Relaxed crystal structures

NpGeS (Pmmn), relaxed in r2SCAN:
{"group": "Pmmn", "origin": 2, "cell": {"a": 3.842, "b": 3.853, "c": 8.76}, "sites": [["Np", "2a", 0.25, 0.25, 0.2057], ["Ge", "2b", 0.25, 0.75, 0.484], ["S", "2a", 0.25, 0.25, 0.8716]]}

NpSn2Ge (P4/mmm), relaxed in r2SCAN:
{"group": "P4/mmm", "cell": {"a": 4.428, "c": 4.796}, "sites": [["Np", "1a", 0, 0, 0], ["Ge", "1c", 0.5, 0.5, 0], ["Sn", "2e", 0, 0.5, 0.5]]}

NpGa2Ge (P4/mmm), relaxed in r2SCAN:
{"group": "P4/mmm", "cell": {"a": 4.18, "c": 4.436}, "sites": [["Np", "1a", 0, 0, 0], ["Ge", "1c", 0.5, 0.5, 0], ["Ga", "2e", 0, 0.5, 0.5]]}

NpGeAs (P21/m), relaxed in r2SCAN:
{"group": "P2_1/m", "cell": {"a": 4.264, "b": 4.199, "c": 8.079, "beta": 103.3}, "sites": [["Np", "2e", 0.1893, 0.25, 0.281], ["Ge", "2e", 0.6253, 0.25, 0.9548], ["As", "2e", 0.2763, 0.25, 0.6569]]}

LaGeAs (P21/m), no spin, relaxed in r2SCAN:
{"group": "P2_1/m", "cell": {"a": 4.415, "b": 4.293, "c": 8.375, "beta": 105.19}, "sites": [["La", "2e", 0.1667, 0.25, 0.277], ["Ge", "2e", 0.6008, 0.25, 0.9476], ["As", "2e", 0.2904, 0.25, 0.6578]]}

Np2GeSe (R-3m), relaxed in r2SCAN:
{"group": "R-3m", "cell": {"a": 4.272, "c": 20.48}, "sites": [["Ge", "3a", 0, 0, 0], ["Se", "3b", 0, 0, 0.5], ["Np", "6c", 0, 0, 0.2533]]}
